Relaxed point defects in N5Ti3Hf3 (C2/m)

Each is one defect in a periodic cell, named by the atoms that it adds and removes. Nearby atoms may have rearranged, and its site needn't be the most stable one. Unless it was free, the lattice is the bulk crystal's, which may come from another functional.

O in place of one N atom (Hf18N29OTi18), relaxed in r2SCAN:
66
Lattice="0 9.3602 0 -8.111 -4.6801 0.0037 -1.8058 0 10.0675" pbc="T T T"
N -5.408 0 0.005
O 0 0 0
Ti -6.268 -1.488 1.245
Ti -3.689 0 1.242
Ti -6.268 1.488 1.245
Ti -3.563 3.196 1.24
Ti -0.99 4.68 1.239
Ti -3.563 6.164 1.24
Ti -0.884 1.529 1.262
Ti -6.348 4.68 1.259
Ti -0.884 7.831 1.262
N -7.204 -3.109 2.371
N -4.503 -1.569 2.393
N -7.221 0 2.392
N -1.817 0 2.363
N -4.503 1.569 2.393
N -7.204 3.109 2.371
N -1.802 3.115 2.388
N -4.512 4.68 2.388
N -1.802 6.245 2.388
Hf -8.111 -1.564 3.656
Hf -5.408 0 3.682
Hf -8.111 1.564 3.656
Hf -2.701 1.553 3.656
Hf -5.415 3.121 3.656
Hf -8.113 4.68 3.673
Hf -2.703 4.68 3.684
Hf -5.415 6.239 3.656
Hf -2.701 7.807 3.656
N -6.308 -1.564 5.037
N -3.608 0 5.037
N -6.308 1.564 5.037
N -0.903 1.564 5.034
N -3.608 3.116 5.034
N -6.309 4.68 5.034
N -0.903 4.68 5.034
N -3.608 6.244 5.034
N -0.903 7.797 5.034
Hf -7.216 -3.127 6.415
Hf -4.502 -1.559 6.415
Hf -7.214 0 6.387
Hf -1.803 0 6.398
Hf -4.502 1.559 6.415
Hf -7.216 3.127 6.415
Hf -1.806 3.116 6.415
Hf -4.509 4.68 6.389
Hf -1.806 6.244 6.415
N -8.114 -1.565 7.683
N -5.405 0 7.684
N -8.114 1.565 7.683
N -2.712 1.571 7.7
N -5.414 3.111 7.678
N -8.1 4.68 7.709
N -2.696 4.68 7.679
N -5.414 6.25 7.678
N -2.712 7.789 7.7
Ti -9.033 -3.151 8.81
Ti -6.354 -1.484 8.831
Ti -8.927 0 8.832
Ti -3.569 0 8.812
Ti -6.354 1.484 8.831
Ti -9.033 3.151 8.81
Ti -3.648 3.192 8.826
Ti -6.228 4.68 8.829
Ti -3.648 6.168 8.826
N -4.509 4.68 10.066
